Relaxed structures from a DFT study of the midpoint of the slip by 1/6[11-2] on (111) in a random fcc Ir0.75Rh0.25 alloy

They can include metastable forms and reference structures, such as a clean host or a free molecule. Learned potentials proposed many of the starting structures, and made any amorphous part.

The alloy (54 Ir and 18 Rh atoms), relaxed in r2SCAN with the slip held at 50% of its length:
72
Lattice="8.1331 -4.6956 0 0 9.3912 0 0.6778 0.3913 13.3474" pbc="T T T"
Ir 5.42 -1.561 1.116
Ir 8.142 -1.56 1.138
Ir 1.356 0.781 1.106
Ir 4.067 0.782 1.125
Ir 6.778 0.779 1.116
Ir 2.703 3.122 1.119
Rh 5.423 3.127 1.134
Ir 8.14 3.137 1.134
Ir 1.348 5.486 1.123
Rh 4.068 5.482 1.129
Rh 6.783 5.477 1.122
Ir 2.711 7.832 1.124
Rh 8.133 -3.132 3.331
Ir 4.071 -0.785 3.331
Ir 6.776 -0.786 3.327
Rh 2.719 1.572 3.336
Ir 5.425 1.564 3.332
Ir 8.127 1.556 3.339
Ir 1.363 3.913 3.334
Ir 4.073 3.915 3.329
Ir 6.767 3.912 3.336
Ir 2.711 6.267 3.334
Ir 5.414 6.26 3.346
Rh 1.354 8.608 3.335
Ir 6.78 -2.351 5.537
Ir 2.706 -0.006 5.545
Rh 5.425 0 5.543
Ir 1.356 2.342 5.55
Rh 4.068 2.351 5.547
Ir 6.778 2.35 5.547
Rh 2.707 4.691 5.544
Ir 4.062 7.046 5.546
Ir 8.126 -0.006 5.553
Ir 5.43 4.702 5.554
Ir 8.135 4.699 5.555
Ir 1.353 7.041 5.55
Rh 5.417 -1.562 7.752
Rh 8.133 -1.559 7.753
Ir 1.363 0.785 7.756
Rh 4.064 0.778 7.757
Ir 6.777 0.79 7.752
Ir 2.715 3.127 7.762
Ir 5.428 3.128 7.759
Ir 8.13 3.129 7.77
Ir 1.35 5.477 7.764
Ir 4.068 5.477 7.761
Ir 6.782 5.483 7.762
Ir 2.709 7.823 7.757
Ir 4.075 -0.786 9.949
Ir 2.709 1.577 9.939
Ir 8.137 -3.137 9.953
Rh 6.775 -0.777 9.966
Rh 5.414 1.561 9.973
Rh 8.141 1.559 9.96
Ir 1.345 3.9 9.961
Ir 4.061 3.908 9.954
Ir 6.766 3.921 9.955
Ir 2.715 6.261 9.957
Ir 5.432 6.264 9.956
Ir 1.358 8.616 9.978
Rh 3.395 0.39 12.244
Ir 4.751 -1.954 12.263
Rh 7.45 -1.963 12.27
Ir 0.673 0.386 12.278
Ir 6.103 0.4 12.283
Ir 2.03 2.736 12.276
Rh 7.443 2.741 12.263
Ir 4.748 2.753 12.284
Ir 0.675 5.076 12.275
Ir 3.396 5.084 12.279
Ir 6.1 5.091 12.263
Ir 2.031 7.429 12.272

The alloy (54 Ir and 18 Rh atoms), relaxed in r2SCAN with the slip held at 50% of its length:
72
Lattice="8.1332 -4.6957 0 0 9.3914 0 -0.6778 0.3913 13.347" pbc="T T T"
Ir 6.096 -3.518 1.285
Rh 2.044 -1.176 1.262
Ir 4.745 -1.181 1.286
Ir 7.448 -1.187 1.285
Ir 0.674 1.175 1.275
Ir 3.382 1.17 1.273
Rh 6.107 1.171 1.257
Ir 2.024 3.526 1.274
Ir 4.735 3.53 1.275
Ir 7.456 3.522 1.276
Rh 0.692 5.874 1.259
Ir 3.394 5.869 1.271
Ir 7.449 -2.735 3.481
Ir 3.4 -0.388 3.474
Ir 6.105 -0.386 3.465
Ir 2.036 1.955 3.469
Ir 4.748 1.961 3.486
Ir 7.462 1.956 3.476
Ir 0.677 4.307 3.464
Ir 3.386 4.298 3.461
Ir 6.106 4.292 3.461
Rh 2.03 6.65 3.481
Rh 4.73 6.656 3.481
Rh 0.675 8.998 3.481
Ir 7.455 -4.305 5.686
Ir 6.098 -1.954 5.685
Ir 3.383 -1.948 5.679
Ir 2.04 0.386 5.686
Ir 4.739 0.385 5.681
Rh 7.456 0.389 5.687
Ir 0.678 2.732 5.679
Ir 3.386 2.741 5.687
Ir 6.104 2.744 5.682
Rh 2.035 5.095 5.684
Rh 4.745 5.092 5.683
Ir 0.678 7.433 5.688
Ir 6.109 -3.527 7.892
Rh 4.752 -1.175 7.895
Ir 7.455 -1.174 7.9
Ir 0.677 1.179 7.892
Ir 3.385 1.173 7.901
Ir 6.1 1.176 7.899
Ir 2.028 3.524 7.896
Ir 4.741 3.527 7.899
Ir 7.446 3.521 7.895
Ir 0.677 5.876 7.904
Rh 3.388 5.867 7.901
Rh 2.037 8.208 7.897
Rh 7.447 -2.733 10.105
Ir 3.39 -0.394 10.113
Ir 6.099 -0.388 10.113
Ir 2.035 1.964 10.11
Ir 4.751 1.958 10.112
Ir 7.467 1.956 10.114
Ir 0.683 4.303 10.101
Ir 3.388 4.301 10.108
Ir 6.093 4.303 10.102
Ir 2.035 6.642 10.113
Rh 4.74 6.647 10.107
Rh 0.68 8.997 10.105
Ir 7.464 -4.31 12.315
Ir 6.103 -1.957 12.303
Ir 3.392 -1.949 12.315
Ir 2.027 0.398 12.296
Ir 4.733 0.376 12.302
Rh 7.437 0.388 12.314
Ir 0.671 2.729 12.309
Ir 3.397 2.732 12.31
Ir 6.116 2.748 12.311
Rh 2.027 5.099 12.319
Rh 4.742 5.096 12.312
Ir 0.682 7.441 12.29

The alloy (54 Ir and 18 Rh atoms), relaxed in r2SCAN with the slip held at 50% of its length:
72
Lattice="8.1332 -4.6957 0 0 9.3914 0 0 -0.7826 13.3472" pbc="T T T"
Ir 8.117 3.132 1.144
Ir 4.07 5.472 1.145
Ir 6.781 -3.918 1.151
Rh 2.719 -1.58 1.163
Ir 5.433 -1.574 1.162
Ir 1.357 0.777 1.167
Ir 4.063 0.78 1.156
Rh 6.774 0.778 1.176
Ir 0.004 3.134 1.161
Ir 2.712 3.146 1.169
Ir 5.413 3.152 1.161
Rh 1.354 5.478 1.17
Ir 8.127 -3.91 3.479
Ir 4.076 -1.571 3.478
Ir 6.78 -1.555 3.467
Ir 2.711 0.775 3.472
Ir 5.422 0.781 3.488
Ir 1.357 3.146 3.469
Ir 4.066 3.13 3.474
Ir 6.778 3.123 3.465
Ir 0.003 5.47 3.497
Rh 2.717 5.482 3.466
Rh 5.419 5.477 3.466
Rh 1.348 7.824 3.457
Ir 6.776 -3.131 5.672
Ir 2.712 -0.792 5.672
Ir 5.416 -0.79 5.674
Ir 1.359 1.559 5.667
Ir 4.063 1.569 5.673
Ir 6.78 1.574 5.667
Rh 0.001 3.911 5.68
Rh 2.714 3.918 5.678
Rh 5.424 3.918 5.681
Ir 8.131 3.916 5.668
Ir 1.36 6.26 5.678
Ir 4.063 6.269 5.664
Rh 5.433 -2.349 7.881
Ir 1.354 0.001 7.878
Ir 4.061 -0.002 7.881
Ir 6.778 0.005 7.885
Ir 0.001 2.347 7.881
Ir 2.705 2.348 7.891
Ir 8.123 2.349 7.877
Ir 5.416 2.354 7.89
Ir 1.355 4.703 7.889
Rh 4.066 4.695 7.88
Ir 6.787 4.691 7.881
Rh 2.716 7.035 7.883
Rh 8.127 -3.906 10.096
Ir 4.071 -1.571 10.106
Ir 6.779 -1.564 10.101
Ir 2.717 0.787 10.096
Ir 5.427 0.779 10.093
Ir 1.358 3.132 10.092
Ir 4.064 3.128 10.1
Ir 6.774 3.127 10.094
Ir 0.011 5.478 10.099
Ir 2.713 5.471 10.097
Rh 5.413 5.479 10.096
Rh 1.354 7.823 10.098
Ir 6.777 -3.124 12.311
Ir 2.706 -0.78 12.296
Ir 5.414 -0.793 12.31
Rh 8.132 -0.783 12.301
Ir 1.358 1.561 12.314
Ir 4.071 1.554 12.311
Ir 6.785 1.565 12.305
Rh 2.714 3.922 12.308
Rh 5.426 3.918 12.301
Ir 1.354 6.268 12.306
Ir 4.054 6.268 12.314
Ir 0 8.607 12.311

The alloy (54 Ir and 18 Rh atoms), relaxed in r2SCAN with the slip held at 50% of its length:
72
Lattice="8.1332 -4.6957 0 0 9.3914 0 0.6778 0.3913 13.3473" pbc="T T T"
Ir 8.13 3.128 1.15
Ir 5.425 -1.572 1.16
Ir 8.133 -1.574 1.162
Ir 1.356 0.783 1.162
Ir 4.063 0.783 1.161
Rh 6.772 0.78 1.157
Ir 2.711 3.14 1.16
Ir 5.42 3.14 1.162
Rh 1.353 5.48 1.153
Ir 4.071 5.479 1.162
Ir 6.786 5.478 1.17
Rh 2.712 7.819 1.16
Ir 8.134 1.567 3.339
Ir 8.123 -3.129 3.368
Ir 4.065 -0.784 3.365
Ir 6.79 -0.777 3.368
Ir 2.715 1.561 3.355
Ir 5.431 1.568 3.357
Ir 1.361 3.916 3.352
Ir 4.066 3.908 3.355
Ir 6.778 3.904 3.353
Rh 2.708 6.256 3.368
Rh 5.41 6.269 3.371
Rh 1.356 8.609 3.371
Ir 7.441 -1.96 5.67
Ir 4.733 -1.949 5.675
Ir 0.681 0.392 5.685
Ir 3.381 0.384 5.676
Ir 6.088 0.386 5.677
Ir 2.036 2.737 5.668
Ir 4.751 2.738 5.672
Ir 7.47 2.743 5.658
Rh 0.673 5.087 5.658
Rh 3.394 5.095 5.667
Rh 6.102 5.086 5.674
Ir 2.048 7.44 5.692
Ir 7.461 -3.525 7.88
Rh 3.395 -1.182 7.882
Rh 6.115 -1.174 7.875
Ir 2.031 1.177 7.868
Ir 4.738 1.173 7.874
Ir 7.455 1.177 7.87
Ir 0.68 3.524 7.864
Ir 3.38 3.523 7.87
Ir 6.094 3.527 7.868
Ir 2.034 5.872 7.877
Rh 4.748 5.868 7.874
Ir 0.664 8.216 7.863
Rh 6.091 -2.739 10.089
Rh 2.03 -0.393 10.088
Ir 4.746 -0.394 10.088
Ir 7.458 -0.387 10.086
Rh 0.669 1.966 10.08
Ir 3.392 1.957 10.083
Ir 6.106 1.954 10.083
Ir 2.039 4.305 10.078
Ir 4.744 4.3 10.078
Ir 7.452 4.298 10.08
Ir 3.392 6.645 10.086
Ir 0.689 6.653 10.076
Ir 4.733 -1.952 12.303
Ir 7.451 -1.951 12.301
Ir 0.677 0.394 12.303
Ir 3.386 0.393 12.295
Ir 6.089 0.381 12.297
Ir 2.033 2.736 12.299
Ir 4.748 2.738 12.296
Ir 7.464 2.742 12.294
Rh 0.675 5.081 12.286
Rh 3.398 5.093 12.292
Rh 6.106 5.091 12.299
Ir 2.03 7.438 12.293

The alloy (54 Ir and 18 Rh atoms), relaxed in r2SCAN with the slip held at 50% of its length:
72
Lattice="8.1332 -4.6957 0 0 9.3914 0 -0.6778 0.3913 13.3466" pbc="T T T"
Ir 5.423 -1.569 1.147
Ir 1.355 0.784 1.147
Ir 4.061 0.782 1.149
Ir 2.709 3.138 1.149
Ir 4.072 5.477 1.149
Ir -0.003 7.821 1.146
Rh 2.717 7.82 1.142
Ir 6.784 -3.916 1.151
Rh 6.775 0.783 1.153
Ir -0.003 3.122 1.153
Ir 5.419 3.138 1.151
Rh 1.355 5.483 1.153
Ir 4.062 3.907 3.35
Ir 4.074 -0.779 3.361
Ir 6.781 -0.781 3.361
Ir -0.01 1.572 3.367
Ir 2.709 1.57 3.362
Ir 5.426 1.572 3.365
Ir 1.354 3.912 3.352
Ir 6.777 3.91 3.359
Rh 2.718 6.249 3.367
Ir 0.006 6.263 3.367
Rh 5.42 6.259 3.356
Rh 1.356 8.604 3.356
Ir 4.061 -2.335 5.549
Ir 5.416 -0.008 5.55
Ir 6.77 -2.342 5.568
Ir 0.014 -0.008 5.561
Ir 2.714 -0.005 5.559
Ir 1.354 2.335 5.554
Ir 4.071 2.341 5.557
Ir 6.791 2.356 5.555
Rh -0.004 4.694 5.573
Rh 2.705 4.703 5.558
Rh 5.406 4.712 5.577
Ir 1.367 7.04 5.559
Ir 6.1 -3.522 7.878
Rh 4.766 -1.176 7.865
Ir 7.457 -1.181 7.885
Ir 0.67 1.183 7.87
Ir 3.383 1.173 7.873
Ir 6.103 1.178 7.862
Ir 2.022 3.52 7.876
Ir 4.736 3.53 7.874
Ir 7.446 3.524 7.871
Ir 0.684 5.875 7.874
Rh 3.392 5.86 7.855
Rh 2.036 8.214 7.875
Rh 7.443 -2.73 10.076
Ir 3.392 -0.395 10.074
Ir 6.102 -0.387 10.072
Ir 2.04 1.952 10.069
Ir 4.752 1.952 10.07
Ir 7.47 1.958 10.066
Ir 0.687 4.304 10.066
Ir 3.389 4.302 10.063
Ir 6.1 4.295 10.068
Ir 2.033 6.648 10.079
Rh 4.727 6.656 10.074
Rh 0.672 9.001 10.082
Ir 7.453 -4.303 12.289
Ir 3.379 -1.952 12.282
Ir 6.098 -1.949 12.286
Ir 2.031 0.393 12.277
Ir 4.734 0.38 12.278
Rh 7.454 0.387 12.276
Ir 0.679 2.738 12.285
Ir 3.391 2.737 12.281
Ir 6.107 2.74 12.285
Rh 2.043 5.095 12.28
Rh 4.751 5.089 12.281
Ir 0.672 7.437 12.278

The alloy (54 Ir and 18 Rh atoms), relaxed in r2SCAN with the slip held at 50% of its length:
72
Lattice="8.1332 -4.6957 0 0 9.3914 0 0 -0.7826 13.3463" pbc="T T T"
Ir 6.784 -3.914 1.133
Rh 2.718 -1.572 1.125
Ir 5.425 -1.571 1.133
Ir 1.355 0.785 1.132
Ir 4.06 0.78 1.134
Rh 6.773 0.784 1.136
Ir 0 3.124 1.137
Ir 2.71 3.137 1.139
Ir 5.417 3.135 1.14
Ir 8.127 3.126 1.133
Rh 1.357 5.483 1.14
Ir 4.072 5.478 1.132
Rh 5.415 -3.129 3.345
Rh 1.356 -0.789 3.349
Ir 6.781 -0.782 3.348
Ir 1.352 3.913 3.343
Ir 4.06 3.909 3.344
Ir 6.778 3.908 3.349
Ir 8.128 -3.128 3.352
Ir 4.077 -0.78 3.352
Ir 2.712 1.569 3.351
Ir 5.426 1.571 3.351
Ir 0.007 6.263 3.351
Rh 2.715 6.255 3.355
Ir 4.061 -2.332 5.552
Ir 6.773 -2.348 5.564
Ir 0.002 -0.003 5.56
Ir 2.716 -0.005 5.556
Ir 5.417 -0.007 5.554
Ir 1.356 2.339 5.557
Ir 4.07 2.345 5.564
Ir 6.782 2.348 5.558
Rh 0 4.694 5.558
Rh 2.71 4.704 5.56
Rh 5.419 4.707 5.56
Ir 1.358 7.043 5.571
Ir 6.788 -3.918 7.741
Rh 2.713 -1.572 7.758
Rh 5.434 -1.58 7.768
Ir 1.355 0.776 7.757
Ir 4.067 0.783 7.754
Ir 6.781 0.78 7.757
Ir 0.009 3.13 7.763
Ir 2.707 3.142 7.76
Ir 8.114 3.135 7.755
Ir 5.418 3.154 7.77
Ir 1.349 5.484 7.762
Rh 4.06 5.471 7.763
Rh 8.129 -3.905 10.06
Ir 4.072 -1.573 10.079
Ir 6.781 -1.562 10.081
Ir 2.721 0.776 10.069
Ir 5.425 0.776 10.066
Ir 1.359 3.135 10.077
Ir 4.064 3.144 10.069
Ir 6.774 3.126 10.078
Ir 0.009 5.467 10.076
Ir 2.708 5.474 10.072
Rh 5.414 5.483 10.061
Rh 1.352 7.826 10.069
Ir 6.778 -3.128 12.271
Ir 2.706 -0.782 12.263
Ir 5.412 -0.792 12.268
Rh 8.131 -0.79 12.271
Ir 1.358 1.561 12.268
Ir 4.068 1.565 12.268
Ir 6.784 1.573 12.269
Rh 2.72 3.921 12.271
Rh 5.427 3.914 12.279
Ir 8.131 3.912 12.277
Ir 1.351 6.265 12.273
Ir 4.059 6.268 12.269

The alloy (54 Ir and 18 Rh atoms), relaxed in r2SCAN with the slip held at 50% of its length:
72
Lattice="8.1332 -4.6957 0 0 9.3914 0 0.6778 0.3913 13.3477" pbc="T T T"
Ir 5.423 -1.571 1.12
Ir 8.135 -1.569 1.125
Ir 1.353 0.783 1.122
Ir 4.058 0.782 1.124
Rh 6.778 0.786 1.127
Ir 2.708 3.139 1.12
Ir 5.416 3.136 1.118
Ir 8.124 3.123 1.118
Rh 1.362 5.482 1.135
Ir 4.073 5.474 1.119
Ir 6.783 5.478 1.128
Rh 2.719 7.821 1.121
Ir 8.126 -3.125 3.339
Ir 4.074 -0.778 3.336
Ir 6.781 -0.781 3.329
Ir 2.711 1.567 3.332
Ir 5.426 1.569 3.343
Ir 8.141 1.566 3.336
Ir 1.355 3.912 3.331
Ir 4.064 3.908 3.326
Ir 6.779 3.906 3.329
Rh 2.717 6.254 3.341
Rh 5.414 6.263 3.333
Rh 1.353 8.605 3.336
Ir 6.773 -2.348 5.548
Ir 5.416 -0.007 5.547
Ir 1.355 2.341 5.546
Ir 4.067 2.349 5.55
Ir 6.783 2.352 5.543
Rh 2.711 4.702 5.546
Rh 5.424 4.702 5.55
Ir 4.059 7.052 5.541
Ir 2.715 -0.004 5.551
Rh 8.134 -0.003 5.554
Ir 8.134 4.697 5.552
Ir 1.358 7.043 5.552
Rh 5.43 -1.57 7.752
Ir 8.135 -1.569 7.765
Ir 1.354 0.784 7.762
Ir 4.066 0.782 7.76
Ir 6.779 0.785 7.757
Ir 2.705 3.132 7.758
Ir 5.417 3.14 7.763
Ir 8.121 3.133 7.75
Ir 1.358 5.486 7.768
Rh 4.064 5.476 7.756
Ir 6.788 5.477 7.757
Rh 2.711 7.817 7.757
Ir 5.429 1.559 9.945
Ir 8.138 1.567 9.945
Ir 6.773 3.904 9.95
Rh 8.124 -3.124 9.968
Ir 4.062 -0.791 9.96
Ir 6.776 -0.78 9.968
Ir 2.717 1.56 9.955
Ir 1.364 3.916 9.96
Ir 4.072 3.917 9.964
Ir 2.715 6.258 9.953
Rh 5.411 6.268 9.966
Rh 1.36 8.607 9.972
Ir 4.735 -1.948 12.286
Ir 7.449 -1.949 12.275
Ir 0.68 0.387 12.29
Ir 3.378 0.384 12.265
Ir 6.095 0.393 12.28
Ir 2.029 2.734 12.27
Ir 4.75 2.735 12.267
Ir 7.468 2.743 12.267
Rh 0.671 5.087 12.258
Rh 3.392 5.095 12.259
Rh 6.106 5.085 12.26
Ir 2.038 7.438 12.274
